Relaxed structures: Fm-3m Ca(100) on P4/nmm WO3(001)

2 cells of Ca(100) on 1 of WO3(001), with [010] along [100]; the film is strained by −4.5% and −4.5% in the plane and +6.4% along its normal. The learned potential PET-MAD placed the film on the substrate, for up to three pairs of terminations. DFT then relaxed up to 6 Å on each side of the interface, with the rest of the substrate held and the rest of the film rigid, and the same atoms of each slab alone.

The interface (Ca10O36W12), relaxed in r2SCAN+rVV10:
58
Lattice="5.3025 0 0 0 5.3025 0 0 0 48" pbc="T T F"
O 0 2.65 6.534
W 0.006 2.653 8.219
O 1.351 1.299 8.494
O 3.949 1.298 8.496
O 1.346 4.006 8.484
O 3.942 3.998 8.484
W 2.656 0.001 8.91
O 5.3 2.655 10.542
O 2.653 5.3 10.628
W 0 2.651 12.297
O 1.326 1.326 12.553
O 3.977 1.326 12.553
O 1.326 3.977 12.553
O 3.977 3.977 12.553
W 2.651 0 12.81
O 0 2.651 14.464
O 2.651 0 14.563
W 0 2.651 16.217
O 1.326 1.326 16.474
O 3.977 1.326 16.474
O 1.326 3.977 16.474
O 3.977 3.977 16.474
W 2.651 0 16.73
O 0 2.651 18.384
O 2.651 0 18.483
W 0 2.651 20.137
O 1.326 1.326 20.394
O 3.977 1.326 20.394
O 1.326 3.977 20.394
O 3.977 3.977 20.394
W 2.651 0 20.65
O 0 2.651 22.305
O 2.651 0 22.404
W 0 2.651 24.058
O 1.326 1.326 24.314
O 3.977 1.326 24.314
O 1.326 3.977 24.314
O 3.977 3.977 24.314
W 2.651 0 24.433
O 0.005 2.657 26.219
O 2.652 0.002 26.398
W 0.004 2.656 27.935
W 2.655 0.004 28.26
O 1.296 1.364 28.494
O 4.014 1.363 28.478
O 1.297 3.948 28.493
O 4.016 3.948 28.496
Ca 5.301 0.006 29.984
Ca 2.656 2.649 29.984
O 2.662 0.012 30.31
Ca 2.661 0.01 32.551
Ca 0.008 2.659 33.007
Ca 0.008 0.008 35.748
Ca 2.659 2.66 35.748
Ca 2.659 0.01 38.662
Ca 0.008 2.661 38.662
Ca 0.011 0.012 41.494
Ca 2.662 2.663 41.494

The strained slab of Fm-3m Ca(100) alone (Ca10), relaxed in r2SCAN+rVV10:
10
Lattice="5.3025 0 0 0 5.3025 0 0 0 25.6" pbc="T T F"
Ca 2.583 2.592 7.056
Ca 5.234 5.244 7.056
Ca 5.231 2.591 9.888
Ca 2.581 5.244 9.889
Ca 2.58 2.591 12.798
Ca 5.231 5.242 12.798
Ca 5.231 2.593 15.713
Ca 2.58 5.244 15.713
Ca 2.583 2.594 18.544
Ca 5.234 5.245 18.544
